Relaxed structures from a DFT study of an ordered alloy with C on 1 of 8 In sites in InP (F-43m); neutral In7CP8 cell of symmetry F-43m, in shear on (111) along [11-2]

They can include metastable forms, forms that only their symmetry keeps from distorting, and reference structures, such as a clean host or a free molecule. Many lattices were held, and may come from another functional.

The crystal with its guest (In7CP8), relaxed in r2SCAN with the lattice free:
{"group": "F-43m", "cell": {"a": 11.475}, "sites": [["C", "4a", 0, 0, 0], ["In", "4b", 0, 0, 0.5], ["In", "24g", 0.002, 0.25, 0.25], ["P", "16e", 0.1035, 0.1035, 0.1035], ["P", "16e", 0.1249, 0.1249, 0.6249]]}

The crystal with its guest (In7CP8), relaxed in r2SCAN with its shear strain held at 1.4% and its other strains free:
{"group": "Cm", "cell": {"a": 13.99, "b": 8.127, "c": 8.163, "beta": 125.52}, "sites": [["C", "2a", 0.0003, 0, 0.0007], ["In", "2a", 0.0024, 0.5, 0.0021], ["In", "2a", 0.4967, 0.5, 0.4966], ["In", "2a", 0.4998, 0, 0.4996], ["In", "4b", 0.2498, 0.2516, 0.0009], ["In", "4b", 0.2499, 0.2519, 0.4981], ["P", "2a", 0.3756, 0, 0.626], ["P", "2a", 0.3758, 0, 0.1258], ["P", "2a", 0.3964, 0.5, 0.69], ["P", "2a", 0.3964, 0.5, 0.1033], ["P", "4b", 0.104, 0.2066, 0.1043], ["P", "4b", 0.1246, 0.2497, 0.6247]]}

The crystal with its guest (In7CP8), relaxed in r2SCAN with its shear strain held at 3.5% and its other strains free:
{"group": "Cm", "cell": {"a": 13.901, "b": 8.153, "c": 8.236, "beta": 126.0}, "sites": [["C", "2a", 0.0005, 0, 0.0011], ["In", "2a", 0.0032, 0.5, 0.0028], ["In", "2a", 0.4944, 0.5, 0.4944], ["In", "2a", 0.4999, 0, 0.4999], ["In", "4b", 0.2496, 0.2508, 0.9996], ["In", "4b", 0.2498, 0.2515, 0.4985], ["P", "2a", 0.3765, 0, 0.6276], ["P", "2a", 0.377, 0, 0.127], ["P", "2a", 0.3961, 0.5, 0.1025], ["P", "2a", 0.3961, 0.5, 0.6902], ["P", "4b", 0.1047, 0.2061, 0.105], ["P", "4b", 0.1241, 0.2486, 0.6242]]}

The crystal with its guest (In7CP8), relaxed in r2SCAN with its shear strain held at 7% and its other strains free:
{"group": "Cm", "cell": {"a": 13.753, "b": 8.196, "c": 8.355, "beta": 126.82}, "sites": [["C", "2a", 0.0007, 0, 0.002], ["In", "2a", 0.0003, 0.5, 0.5001], ["In", "2a", 0.0045, 0.5, 0.0036], ["In", "2a", 0.4902, 0.5, 0.4902], ["In", "4b", 0.249, 0.2495, 0.9973], ["In", "4b", 0.2497, 0.2508, 0.4992], ["P", "2a", 0.3784, 0, 0.6302], ["P", "2a", 0.379, 0, 0.1288], ["P", "2a", 0.3955, 0.5, 0.1008], ["P", "2a", 0.396, 0.5, 0.692], ["P", "4b", 0.1058, 0.2051, 0.1064], ["P", "4b", 0.1232, 0.2466, 0.6233]]}

The crystal with its guest (In7CP8), relaxed in r2SCAN with its shear strain held at 10.5% and its other strains free:
{"group": "Cm", "cell": {"a": 13.629, "b": 8.235, "c": 8.477, "beta": 127.8}, "sites": [["C", "2a", 0.0005, 0, 0.0019], ["In", "2a", 0.001, 0.5, 0.5006], ["In", "2a", 0.0056, 0.5, 0.0048], ["In", "2a", 0.4853, 0.5, 0.4853], ["In", "4b", 0.2486, 0.2485, 0.9956], ["In", "4b", 0.2495, 0.25, 0.5002], ["P", "2a", 0.3806, 0, 0.6329], ["P", "2a", 0.3811, 0, 0.1304], ["P", "2a", 0.3952, 0.5, 0.0986], ["P", "2a", 0.3961, 0.5, 0.6941], ["P", "4b", 0.107, 0.2042, 0.1076], ["P", "4b", 0.1223, 0.2445, 0.6223]]}

The crystal with its guest (In7CP8), relaxed in r2SCAN with its shear strain held at 14% and its other strains free:
{"group": "Cm", "cell": {"a": 13.511, "b": 8.276, "c": 8.595, "beta": 128.83}, "sites": [["C", "2a", 0.0002, 0, 0.0015], ["In", "2a", 0.0016, 0.5, 0.5012], ["In", "2a", 0.0071, 0.5, 0.0064], ["In", "2a", 0.4799, 0.5, 0.4798], ["In", "4b", 0.2482, 0.2475, 0.9941], ["In", "4b", 0.2494, 0.2489, 0.5013], ["P", "2a", 0.3831, 0, 0.6358], ["P", "2a", 0.3833, 0, 0.1322], ["P", "2a", 0.3949, 0.5, 0.0964], ["P", "2a", 0.3962, 0.5, 0.6961], ["P", "4b", 0.1082, 0.203, 0.1088], ["P", "4b", 0.1211, 0.2424, 0.6211]]}

The crystal with its guest (In7CP8), relaxed in r2SCAN with its shear strain held at 17.5% and its other strains free:
{"group": "Cm", "cell": {"a": 13.397, "b": 8.319, "c": 8.71, "beta": 129.91}, "sites": [["C", "2a", 0.4999, 0.5, 0.0012], ["In", "2a", 0.0027, 0.5, 0.5021], ["In", "2a", 0.0093, 0.5, 0.0087], ["In", "2a", 0.4735, 0.5, 0.4731], ["In", "4b", 0.2477, 0.2464, 0.9926], ["In", "4b", 0.2492, 0.2478, 0.5024], ["P", "2a", 0.386, 0, 0.1342], ["P", "2a", 0.386, 0, 0.6392], ["P", "2a", 0.3945, 0.5, 0.0938], ["P", "2a", 0.3962, 0.5, 0.6983], ["P", "4b", 0.1094, 0.2014, 0.1101], ["P", "4b", 0.1197, 0.24, 0.6196]]}

The crystal with its guest (In7CP8), relaxed in r2SCAN with its shear strain held at 24.5% and its other strains free:
{"group": "Cm", "cell": {"a": 12.95, "b": 8.524, "c": 8.783, "beta": 132.44}, "sites": [["C", "2a", 0.496, 0.5, 0.9971], ["In", "2a", 0.0799, 0.5, 0.0803], ["In", "2a", 0.4166, 0.5, 0.4127], ["In", "2a", 0.4973, 0, 0.497], ["In", "4b", 0.2472, 0.2303, 0.9755], ["In", "4b", 0.2502, 0.2317, 0.5221], ["P", "2a", 0.38, 0.5, 0.0638], ["P", "2a", 0.3846, 0.5, 0.7006], ["P", "2a", 0.4101, 0, 0.1369], ["P", "2a", 0.4114, 0, 0.6852], ["P", "4b", 0.0908, 0.2255, 0.5905], ["P", "4b", 0.1239, 0.1773, 0.125]]}

The crystal with its guest (In7CP8), relaxed in r2SCAN with its shear strain held at 22.75% and its other strains free:
{"group": "Cm", "cell": {"a": 13.211, "b": 8.392, "c": 8.861, "beta": 131.62}, "sites": [["C", "2a", 0.4987, 0.5, 0], ["In", "2a", 0.004, 0.5, 0.5036], ["In", "2a", 0.0211, 0.5, 0.0208], ["In", "2a", 0.456, 0.5, 0.4539], ["In", "4b", 0.247, 0.2431, 0.989], ["In", "4b", 0.2492, 0.2449, 0.506], ["P", "2a", 0.3922, 0.5, 0.086], ["P", "2a", 0.3926, 0, 0.1376], ["P", "2a", 0.3929, 0, 0.6492], ["P", "2a", 0.3956, 0.5, 0.7027], ["P", "4b", 0.1131, 0.1966, 0.114], ["P", "4b", 0.1142, 0.2346, 0.6141]]}

The crystal with its guest (In7CP8), relaxed in r2SCAN with its shear strain held at 21% and its other strains free:
{"group": "Cm", "cell": {"a": 13.28, "b": 8.365, "c": 8.816, "beta": 131.04}, "sites": [["C", "2a", 0.4991, 0.5, 0.0005], ["In", "2a", 0.0036, 0.5, 0.5033], ["In", "2a", 0.0151, 0.5, 0.0146], ["In", "2a", 0.4637, 0.5, 0.462], ["In", "4b", 0.2471, 0.2444, 0.9905], ["In", "4b", 0.2492, 0.2463, 0.5045], ["P", "2a", 0.3899, 0, 0.1365], ["P", "2a", 0.39, 0, 0.6447], ["P", "2a", 0.3931, 0.5, 0.0891], ["P", "2a", 0.3962, 0.5, 0.7012], ["P", "4b", 0.1114, 0.1988, 0.1123], ["P", "4b", 0.1169, 0.2368, 0.6167]]}

The crystal with its guest (In7CP8), relaxed in PBEsol with the lattice free:
{"group": "F-43m", "cell": {"a": 11.41}, "sites": [["C", "4a", 0, 0, 0], ["In", "4b", 0, 0, 0.5], ["In", "24g", 0.0027, 0.25, 0.25], ["P", "16e", 0.1025, 0.1025, 0.1025], ["P", "16e", 0.125, 0.125, 0.625]]}

The crystal with its guest (In7CP8), relaxed in PBEsol with its shear strain held at 1.4% and its other strains free:
{"group": "Cm", "cell": {"a": 13.91, "b": 8.084, "c": 8.116, "beta": 125.54}, "sites": [["C", "2a", 0.0003, 0, 0.0006], ["In", "2a", 0.0032, 0.5, 0.0029], ["In", "2a", 0.4959, 0.5, 0.496], ["In", "2a", 0.4998, 0, 0.4996], ["In", "4b", 0.2498, 0.2523, 0.0016], ["In", "4b", 0.2499, 0.2526, 0.4975], ["P", "2a", 0.3756, 0, 0.626], ["P", "2a", 0.3757, 0, 0.1255], ["P", "2a", 0.3974, 0.5, 0.1023], ["P", "2a", 0.3974, 0.5, 0.6929], ["P", "4b", 0.1031, 0.2048, 0.1033], ["P", "4b", 0.1246, 0.2495, 0.6247]]}

The crystal with its guest (In7CP8), relaxed in PBEsol with its shear strain held at 3.5% and its other strains free:
{"group": "Cm", "cell": {"a": 13.819, "b": 8.11, "c": 8.187, "beta": 126.01}, "sites": [["C", "2a", 0.0004, 0, 0.0009], ["In", "2a", 0.0043, 0.5, 0.0039], ["In", "2a", 0.4933, 0.5, 0.4932], ["In", "2a", 0.5, 0, 0.5], ["In", "4b", 0.2495, 0.2513, 0.0001], ["In", "4b", 0.2498, 0.252, 0.4979], ["P", "2a", 0.3766, 0, 0.628], ["P", "2a", 0.3771, 0, 0.1268], ["P", "2a", 0.3969, 0.5, 0.1012], ["P", "2a", 0.3971, 0.5, 0.6935], ["P", "4b", 0.1039, 0.2043, 0.1042], ["P", "4b", 0.124, 0.2482, 0.624]]}

The crystal with its guest (In7CP8), relaxed in PBEsol with its shear strain held at 7% and its other strains free:
{"group": "Cm", "cell": {"a": 13.674, "b": 8.156, "c": 8.304, "beta": 126.87}, "sites": [["C", "2a", 0.0004, 0, 0.001], ["In", "2a", 0.0006, 0.5, 0.5007], ["In", "2a", 0.0062, 0.5, 0.0055], ["In", "2a", 0.4882, 0.5, 0.4881], ["In", "4b", 0.2492, 0.2498, 0.9979], ["In", "4b", 0.2496, 0.2511, 0.4988], ["P", "2a", 0.3786, 0, 0.631], ["P", "2a", 0.3794, 0, 0.1289], ["P", "2a", 0.3962, 0.5, 0.0991], ["P", "2a", 0.3969, 0.5, 0.6955], ["P", "4b", 0.1051, 0.2034, 0.1055], ["P", "4b", 0.1228, 0.2458, 0.6229]]}

The crystal with its guest (In7CP8), relaxed in PBEsol with its shear strain held at 10.5% and its other strains free:
{"group": "Cm", "cell": {"a": 13.537, "b": 8.2, "c": 8.419, "beta": 127.83}, "sites": [["C", "2a", 0.0001, 0, 0.0009], ["In", "2a", 0.0015, 0.5, 0.5013], ["In", "2a", 0.0084, 0.5, 0.0076], ["In", "2a", 0.4823, 0.5, 0.4821], ["In", "4b", 0.2487, 0.2486, 0.996], ["In", "4b", 0.2495, 0.25, 0.4999], ["P", "2a", 0.3811, 0, 0.634], ["P", "2a", 0.3817, 0, 0.1307], ["P", "2a", 0.3956, 0.5, 0.0968], ["P", "2a", 0.3968, 0.5, 0.6977], ["P", "4b", 0.1064, 0.2021, 0.1069], ["P", "4b", 0.1216, 0.2432, 0.6216]]}

The crystal with its guest (In7CP8), relaxed in PBEsol with its shear strain held at 14% and its other strains free:
{"group": "Cm", "cell": {"a": 13.405, "b": 8.243, "c": 8.529, "beta": 128.85}, "sites": [["C", "2a", 0.4999, 0.5, 0.0011], ["In", "2a", 0.0029, 0.5, 0.5024], ["In", "2a", 0.0126, 0.5, 0.012], ["In", "2a", 0.4734, 0.5, 0.473], ["In", "4b", 0.2481, 0.2471, 0.9938], ["In", "4b", 0.2496, 0.2486, 0.5014], ["P", "2a", 0.3847, 0, 0.6387], ["P", "2a", 0.3848, 0, 0.1327], ["P", "2a", 0.3947, 0.5, 0.0933], ["P", "2a", 0.3964, 0.5, 0.6999], ["P", "4b", 0.1081, 0.2, 0.1088], ["P", "4b", 0.1195, 0.2397, 0.6194]]}

The crystal with its guest (In7CP8), relaxed in PBEsol with its shear strain held at 17.5% and its other strains free:
{"group": "Cm", "cell": {"a": 13.255, "b": 8.285, "c": 8.623, "beta": 129.92}, "sites": [["C", "2a", 0.4995, 0.5, 0.0008], ["In", "2a", 0.0053, 0.5, 0.5046], ["In", "2a", 0.0228, 0.5, 0.0221], ["In", "2a", 0.4572, 0.5, 0.4564], ["In", "4b", 0.2478, 0.2442, 0.9906], ["In", "4b", 0.2496, 0.2459, 0.5044], ["P", "2a", 0.3902, 0, 0.6466], ["P", "2a", 0.3903, 0, 0.1357], ["P", "2a", 0.3923, 0.5, 0.0867], ["P", "2a", 0.3949, 0.5, 0.7029], ["P", "4b", 0.1115, 0.1959, 0.1123], ["P", "4b", 0.1149, 0.2338, 0.6147]]}

The crystal with its guest (In7CP8), relaxed in PBEsol with its shear strain held at 21% and its other strains free:
{"group": "Cm", "cell": {"a": 12.969, "b": 8.42, "c": 8.616, "beta": 131.34}, "sites": [["C", "2a", 0.4973, 0.5, 0.9979], ["In", "2a", 0.0016, 0.5, 0.5009], ["In", "2a", 0.0751, 0.5, 0.0753], ["In", "2a", 0.4184, 0.5, 0.4177], ["In", "4b", 0.2482, 0.2322, 0.9795], ["In", "4b", 0.2498, 0.2322, 0.5179], ["P", "2a", 0.3818, 0.5, 0.0659], ["P", "2a", 0.3832, 0.5, 0.7002], ["P", "2a", 0.4074, 0, 0.1359], ["P", "2a", 0.4088, 0, 0.6806], ["P", "4b", 0.0945, 0.224, 0.5943], ["P", "4b", 0.1206, 0.1803, 0.1211]]}

The crystal with its guest (In7CP8), relaxed in PBEsol with its shear strain held at 19.25% and its other strains free:
{"group": "Cm", "cell": {"a": 13.055, "b": 8.376, "c": 8.582, "beta": 130.73}, "sites": [["C", "2a", 0.4988, 0.5, 0.9996], ["In", "2a", 0.0028, 0.5, 0.5017], ["In", "2a", 0.0651, 0.5, 0.0651], ["In", "2a", 0.4248, 0.5, 0.4247], ["In", "4b", 0.2483, 0.2344, 0.9816], ["In", "4b", 0.25, 0.2343, 0.5153], ["P", "2a", 0.3835, 0.5, 0.0684], ["P", "2a", 0.3845, 0.5, 0.7015], ["P", "2a", 0.4035, 0, 0.135], ["P", "2a", 0.4051, 0, 0.6739], ["P", "4b", 0.0986, 0.2251, 0.5984], ["P", "4b", 0.1192, 0.1833, 0.1197]]}

The crystal with its guest (In7CP8), relaxed in PBEsol with its shear strain held at 18.37% and its other strains free:
{"group": "Cm", "cell": {"a": 13.204, "b": 8.303, "c": 8.635, "beta": 130.24}, "sites": [["C", "2a", 0.4997, 0.5, 0.0008], ["In", "2a", 0.0053, 0.5, 0.5045], ["In", "2a", 0.0316, 0.5, 0.0314], ["In", "2a", 0.448, 0.5, 0.447], ["In", "4b", 0.2477, 0.2422, 0.9883], ["In", "4b", 0.2498, 0.2434, 0.5071], ["P", "2a", 0.3905, 0.5, 0.082], ["P", "2a", 0.393, 0.5, 0.7037], ["P", "2a", 0.393, 0, 0.1357], ["P", "2a", 0.3939, 0, 0.6529], ["P", "4b", 0.1111, 0.2311, 0.6109], ["P", "4b", 0.1139, 0.193, 0.1146]]}

The crystal with its guest (In7CP8), relaxed in PBEsol with its shear strain held at 17.94% and its other strains free:
{"group": "Cm", "cell": {"a": 13.238, "b": 8.292, "c": 8.635, "beta": 130.07}, "sites": [["C", "2a", 0.4995, 0.5, 0.0007], ["In", "2a", 0.0052, 0.5, 0.5046], ["In", "2a", 0.0249, 0.5, 0.0245], ["In", "2a", 0.4549, 0.5, 0.4539], ["In", "4b", 0.2477, 0.2437, 0.99], ["In", "4b", 0.2497, 0.2453, 0.5051], ["P", "2a", 0.3909, 0, 0.1357], ["P", "2a", 0.3913, 0, 0.6484], ["P", "2a", 0.392, 0.5, 0.0856], ["P", "2a", 0.3945, 0.5, 0.7032], ["P", "4b", 0.1121, 0.1952, 0.1128], ["P", "4b", 0.114, 0.2331, 0.6138]]}

The crystal with its guest (In7CP8), relaxed in PBEsol with its shear strain held at 16.13% and its other strains free:
{"group": "Cm", "cell": {"a": 13.32, "b": 8.269, "c": 8.59, "beta": 129.49}, "sites": [["C", "2a", 0.4996, 0.5, 0.0009], ["In", "2a", 0.0043, 0.5, 0.5035], ["In", "2a", 0.0171, 0.5, 0.0164], ["In", "2a", 0.4655, 0.5, 0.4645], ["In", "4b", 0.2478, 0.2457, 0.9923], ["In", "4b", 0.2497, 0.2474, 0.503], ["P", "2a", 0.3875, 0, 0.1342], ["P", "2a", 0.3876, 0, 0.6424], ["P", "2a", 0.3934, 0.5, 0.09], ["P", "2a", 0.396, 0.5, 0.7019], ["P", "4b", 0.1097, 0.198, 0.1105], ["P", "4b", 0.1174, 0.2367, 0.6173]]}

The crystal with its guest (In7CP8), relaxed in RPBE with the lattice free:
{"group": "F-43m", "cell": {"a": 11.684}, "sites": [["C", "4d", 0.25, 0.25, 0.75], ["In", "4c", 0.25, 0.25, 0.25], ["In", "24f", 0, 0, 0.2486], ["P", "16e", 0.1252, 0.1252, 0.3748], ["P", "16e", 0.1471, 0.1471, 0.8529]]}

The crystal with its guest (In7CP8), relaxed in RPBE with its shear strain held at 1.4% and its other strains free:
{"group": "Cm", "cell": {"a": 14.245, "b": 8.276, "c": 8.312, "beta": 125.52}, "sites": [["C", "2a", 0.0003, 0, 0.0005], ["In", "2a", 0.0017, 0.5, 0.0015], ["In", "2a", 0.4975, 0.5, 0.4975], ["In", "2a", 0.4998, 0, 0.4997], ["In", "4b", 0.2498, 0.2511, 0.0004], ["In", "4b", 0.25, 0.2513, 0.4987], ["P", "2a", 0.3758, 0, 0.6257], ["P", "2a", 0.3758, 0, 0.1263], ["P", "2a", 0.397, 0.5, 0.6917], ["P", "2a", 0.397, 0.5, 0.1026], ["P", "4b", 0.1033, 0.2054, 0.1035], ["P", "4b", 0.1245, 0.25, 0.6246]]}

The crystal with its guest (In7CP8), relaxed in RPBE with its shear strain held at 3.5% and its other strains free:
{"group": "Cm", "cell": {"a": 14.155, "b": 8.3, "c": 8.387, "beta": 125.99}, "sites": [["C", "2a", 0.0006, 0, 0.0012], ["In", "2a", 0.0023, 0.5, 0.0019], ["In", "2a", 0.4955, 0.5, 0.4955], ["In", "2a", 0.4998, 0, 0.4997], ["In", "4b", 0.2496, 0.2504, 0.9992], ["In", "4b", 0.2498, 0.2511, 0.499], ["P", "2a", 0.3765, 0, 0.6271], ["P", "2a", 0.3769, 0, 0.1272], ["P", "2a", 0.3968, 0.5, 0.692], ["P", "2a", 0.3968, 0.5, 0.102], ["P", "4b", 0.1039, 0.2049, 0.1042], ["P", "4b", 0.1241, 0.2491, 0.6242]]}

The crystal with its guest (In7CP8), relaxed in RPBE with its shear strain held at 7% and its other strains free:
{"group": "Cm", "cell": {"a": 14.009, "b": 8.34, "c": 8.51, "beta": 126.82}, "sites": [["C", "2a", 0.4992, 0.5, 0.9981], ["In", "2a", 0.0083, 0, 0.5083], ["In", "2a", 0.4966, 0, 0.9973], ["In", "2a", 0.4999, 0, 0.5], ["In", "4b", 0.2504, 0.2495, 0.5004], ["In", "4b", 0.2508, 0.2506, 0.0028], ["P", "2a", 0.1034, 0, 0.3068], ["P", "2a", 0.1036, 0, 0.8995], ["P", "2a", 0.1213, 0.5, 0.8711], ["P", "2a", 0.1219, 0.5, 0.3705], ["P", "4b", 0.3766, 0.2526, 0.3765], ["P", "4b", 0.3951, 0.2961, 0.8946]]}

The crystal with its guest (In7CP8), relaxed in RPBE with its shear strain held at 10.5% and its other strains free:
{"group": "Cm", "cell": {"a": 13.878, "b": 8.38, "c": 8.634, "beta": 127.75}, "sites": [["C", "2a", 0.4994, 0.5, 0.9979], ["In", "2a", 0.0125, 0, 0.5123], ["In", "2a", 0.4955, 0, 0.9964], ["In", "2a", 0.4996, 0, 0.4997], ["In", "4b", 0.2506, 0.2501, 0.4997], ["In", "4b", 0.2512, 0.2516, 0.0044], ["P", "2a", 0.1034, 0, 0.3049], ["P", "2a", 0.1036, 0, 0.9012], ["P", "2a", 0.1193, 0.5, 0.8695], ["P", "2a", 0.1201, 0.5, 0.3681], ["P", "4b", 0.3775, 0.2543, 0.3774], ["P", "4b", 0.3941, 0.2972, 0.8936]]}

The crystal with its guest (In7CP8), relaxed in RPBE with its shear strain held at 14% and its other strains free:
{"group": "Cm", "cell": {"a": 13.758, "b": 8.423, "c": 8.756, "beta": 128.77}, "sites": [["C", "2a", 0.0002, 0, 0.0018], ["In", "2a", 0.0005, 0.5, 0.5002], ["In", "2a", 0.0059, 0.5, 0.005], ["In", "2a", 0.4832, 0.5, 0.4835], ["In", "4b", 0.2484, 0.2479, 0.9941], ["In", "4b", 0.2493, 0.2494, 0.5012], ["P", "2a", 0.3819, 0, 0.6344], ["P", "2a", 0.3825, 0, 0.1317], ["P", "2a", 0.3965, 0.5, 0.0968], ["P", "2a", 0.3971, 0.5, 0.6977], ["P", "4b", 0.1068, 0.2016, 0.1074], ["P", "4b", 0.1215, 0.2441, 0.6216]]}

The crystal with its guest (In7CP8), relaxed in RPBE with its shear strain held at 17.5% and its other strains free:
{"group": "Cm", "cell": {"a": 13.644, "b": 8.465, "c": 8.874, "beta": 129.86}, "sites": [["C", "2a", 0.4997, 0.5, 0.0012], ["In", "2a", 0.0003, 0.5, 0.4999], ["In", "2a", 0.0082, 0.5, 0.0074], ["In", "2a", 0.4777, 0.5, 0.4779], ["In", "4b", 0.248, 0.2474, 0.9927], ["In", "4b", 0.2492, 0.2489, 0.5023], ["P", "2a", 0.3841, 0, 0.6374], ["P", "2a", 0.3845, 0, 0.1327], ["P", "2a", 0.3967, 0.5, 0.0948], ["P", "2a", 0.398, 0.5, 0.7013], ["P", "4b", 0.108, 0.2003, 0.1086], ["P", "4b", 0.1202, 0.2425, 0.6202]]}

The crystal with its guest (In7CP8), relaxed in RPBE with its shear strain held at 24.5% and its other strains free:
{"group": "Cm", "cell": {"a": 13.434, "b": 8.497, "c": 9.139, "beta": 131.59}, "sites": [["C", "2a", 0.4981, 0.5, 0.0085], ["In", "2a", 0.022, 0.5, 0.0249], ["In", "2a", 0.4716, 0.5, 0.4196], ["In", "2a", 0.4883, 0, 0.4876], ["In", "4b", 0.2325, 0.2354, 0.9771], ["In", "4b", 0.2612, 0.2572, 0.524], ["P", "2a", 0.3764, 0.5, 0.0609], ["P", "2a", 0.3861, 0, 0.1309], ["P", "2a", 0.3918, 0, 0.6537], ["P", "2a", 0.4261, 0.5, 0.7407], ["P", "4b", 0.1117, 0.2407, 0.61], ["P", "4b", 0.1143, 0.1966, 0.1256]]}

The crystal with its guest (In7CP8), relaxed in RPBE with its shear strain held at 22.75% and its other strains free:
{"group": "Cm", "cell": {"a": 13.467, "b": 8.525, "c": 9.037, "beta": 131.53}, "sites": [["C", "2a", 0.4986, 0.5, 0.0004], ["In", "2a", 0.0014, 0.5, 0.5009], ["In", "2a", 0.0182, 0.5, 0.0179], ["In", "2a", 0.4607, 0.5, 0.4553], ["In", "4b", 0.2462, 0.244, 0.9887], ["In", "4b", 0.2502, 0.2473, 0.507], ["P", "2a", 0.3901, 0, 0.1358], ["P", "2a", 0.3906, 0, 0.6465], ["P", "2a", 0.3937, 0.5, 0.0866], ["P", "2a", 0.4004, 0.5, 0.7089], ["P", "4b", 0.1114, 0.1958, 0.113], ["P", "4b", 0.1154, 0.2372, 0.6152]]}

The crystal with its guest (In7CP8), relaxed in RPBE with its shear strain held at 21% and its other strains free:
{"group": "Cm", "cell": {"a": 13.532, "b": 8.506, "c": 8.986, "beta": 130.98}, "sites": [["C", "2a", 0.4991, 0.5, 0.0006], ["In", "2a", 0.0005, 0.5, 0.5001], ["In", "2a", 0.0136, 0.5, 0.013], ["In", "2a", 0.4682, 0.5, 0.465], ["In", "4b", 0.247, 0.2455, 0.9904], ["In", "4b", 0.2497, 0.2482, 0.5051], ["P", "2a", 0.3875, 0, 0.6423], ["P", "2a", 0.3878, 0, 0.1345], ["P", "2a", 0.3951, 0.5, 0.09], ["P", "2a", 0.3999, 0.5, 0.7065], ["P", "4b", 0.1101, 0.1977, 0.1112], ["P", "4b", 0.1174, 0.2396, 0.6173]]}
